Relaxed crystal structures

Ba2PbO4 (I4/mmm), relaxed in r2SCANh:
{"group": "I4/mmm", "cell": {"a": 4.309, "c": 13.249}, "sites": [["Ba", "4e", 0, 0, 0.3554], ["Pb", "2a", 0, 0, 0], ["O", "4c", 0, 0.5, 0], ["O", "4e", 0, 0, 0.1619]]}

Ba2SnWO6 (R3), relaxed in r2SCANh:
{"group": "R3", "cell": {"a": 5.97, "c": 16.444}, "sites": [["Ba", "3a", 0, 0, 0.254], ["Ba", "3a", 0, 0, 0.7524], ["W", "3a", 0, 0, -0.0225], ["Sn", "3a", 0, 0, 0.5045], ["O", "9b", 0.2181, 0.2946, 0.0317], ["O", "9b", 0.7992, 0.6981, 0.8964]]}

BaThO3 (Imma), relaxed in r2SCANh:
{"group": "Imma", "cell": {"a": 6.369, "b": 8.96, "c": 6.398}, "sites": [["Ba", "4e", 0, 0.25, 0.5155], ["Th", "4a", 0, 0, 0], ["O", "4e", 0, 0.25, 0.1004], ["O", "8g", 0.25, 0.9424, 0.25]]}

Ba2SnPoO6 (R-3), relaxed in r2SCANh:
{"group": "R-3", "cell": {"a": 6.029, "c": 14.682}, "sites": [["Ba", "6c", 0, 0, 0.2504], ["Po", "3a", 0, 0, 0], ["Sn", "3b", 0, 0, 0.5], ["O", "18f", 0.211, 0.3455, 0.0859]]}

Ba2SnPoO6 (I4/m), relaxed in r2SCANh:
{"group": "I4/m", "cell": {"a": 5.997, "c": 8.564}, "sites": [["Ba", "4d", 0, 0.5, 0.25], ["Po", "2a", 0, 0, 0], ["Sn", "2b", 0, 0, 0.5], ["O", "4e", 0, 0, 0.2583], ["O", "8h", 0.2934, 0.2241, 0]]}

Ba2SnTeO6 (R-3), relaxed in r2SCANh:
{"group": "R-3", "cell": {"a": 5.96, "c": 14.565}, "sites": [["Ba", "6c", 0, 0, 0.25], ["Sn", "3a", 0, 0, 0], ["Te", "3b", 0, 0, 0.5], ["O", "18f", 0.0062, 0.4803, 0.7486]]}

Ba3PbO5 (P4/mmm), relaxed in r2SCANh:
{"group": "P4/mmm", "cell": {"a": 4.236, "c": 9.372}, "sites": [["Pb", "1a", 0, 0, 0], ["Ba", "1b", 0, 0, 0.5], ["Ba", "2h", 0.5, 0.5, 0.2118], ["O", "2f", 0, 0.5, 0], ["O", "2g", 0, 0, 0.23], ["O", "1d", 0.5, 0.5, 0.5]]}

Ra2SnO4 (I4/mmm), relaxed in r2SCANh:
{"group": "I4/mmm", "cell": {"a": 4.202, "c": 13.71}, "sites": [["Ra", "4e", 0, 0, 0.3541], ["Sn", "2a", 0, 0, 0], ["O", "4c", 0, 0.5, 0], ["O", "4e", 0, 0, 0.1497]]}
